Relaxed point defects in NiRuS4 (P21/c)

Each is one defect in a periodic cell, named by the atoms that it adds and removes. Nearby atoms may have rearranged, and its site needn't be the most stable one. Unless it was free, the lattice is the bulk crystal's, which may come from another functional.

One interstitial Ni atom (Ni17Ru16S64), relaxed in r2SCAN with the lattice free:
97
Lattice="-0.0197 -0.0258 11.3493 -11.3646 0.0087 -0.1068 5.7202 -11.3257 -16.945" pbc="T T T"
Ru 2.88 -11.328 -14.138
S -5.025 -10.731 -13.608
S 0.666 -10.729 -13.566
S -2.19 -10.726 -11.975
S 3.464 -10.694 -11.938
Ru -2.767 -8.537 -11.309
Ru 2.832 -8.476 -11.339
S 0.645 -9.097 -10.728
S -4.855 -9.412 -10.646
Ni -5.185 -7.418 -10.535
S -2.179 -9.144 -9.11
S 3.466 -9.146 -9.12
S -0.587 -6.258 -9.087
S -6.277 -6.236 -9.124
Ni 0.036 -8.505 -8.484
Ru -2.789 -5.645 -8.5
Ni -5.617 -8.618 -8.431
S -5.019 -10.799 -7.888
S 0.665 -10.741 -7.891
S -3.378 -7.879 -7.851
S 2.291 -7.883 -7.849
S -7.91 -5.038 -6.393
S -2.223 -10.708 -6.29
S 3.456 -10.723 -6.258
S -6.277 -7.923 -6.301
S -2.221 -5.03 -6.303
S -0.597 -7.911 -6.239
Ru -2.811 -8.505 -5.662
Ni -5.657 -5.651 -5.726
Ni 0.023 -5.672 -5.66
Ni 0.025 -11.34 -5.646
Ru 2.865 -8.516 -5.639
S -5.032 -9.105 -5.099
S 0.648 -9.104 -5.062
S -5.038 -3.409 -5.137
S 0.647 -3.434 -5.076
S -3.412 -6.299 -5.046
S 2.268 -6.309 -5.023
S -7.923 -3.46 -3.552
S -2.242 -9.142 -3.45
S -6.306 -6.244 -3.529
S -2.243 -3.468 -3.492
S 3.432 -9.147 -3.435
S -0.623 -6.277 -3.418
Ni -5.683 -8.501 -2.879
Ni -5.67 -2.81 -2.903
Ni 0.01 -8.515 -2.816
Ru -2.833 -5.669 -2.843
Ru 2.832 -5.663 -2.83
Ni 0.008 -2.844 -2.829
S -5.053 -5.032 -2.348
S -9.106 -2.196 -2.28
S -3.424 -7.889 -2.179
S 2.225 -7.878 -2.188
S 0.632 -5.073 -2.241
S -3.416 -2.198 -2.226
S -6.47 -7.762 -0.821
S -7.978 -4.986 -0.742
S -2.213 -5.024 -0.669
S -6.309 -2.202 -0.65
S -0.606 -7.923 -0.568
S -0.619 -2.246 -0.58
Ni -5.823 -5.435 -0.244
Ru -8.533 -2.818 -0.078
Ni 0.015 -5.672 0.006
Ru -2.831 -2.839 -0.027
Ni 0.009 -0.02 0.017
S -5.059 -3.412 0.524
S 0.629 -3.434 0.602
S -9.109 -0.617 0.57
S -3.428 -0.631 0.605
S -3.364 -6.312 0.68
S 2.244 -6.308 0.656
S -7.934 -3.47 2.123
S -2.242 -3.476 2.187
S -6.307 -0.598 2.192
S -0.624 -0.608 2.243
Ru -8.516 -5.686 2.755
Ni -5.674 -2.834 2.789
Ni 0.005 -2.848 2.842
Ru -8.523 -0.001 2.773
S -5.026 -5.052 3.41
S 0.643 -5.09 3.444
S -9.108 -2.212 3.395
S -3.42 -2.207 3.448
S -6.304 -2.253 5.025
S -0.625 -2.274 5.084
Ru -8.518 -2.857 5.598
Ni -5.682 -0.012 5.621
Ru -2.84 -2.849 5.656
Ni -0.02 -0.079 5.662
S -9.084 -0.683 6.245
S -3.433 -0.64 6.275
S -0.635 -0.651 7.938
S -6.307 -0.614 7.867
Ru -8.517 -0.031 8.455
Ru -2.846 -0.024 8.482
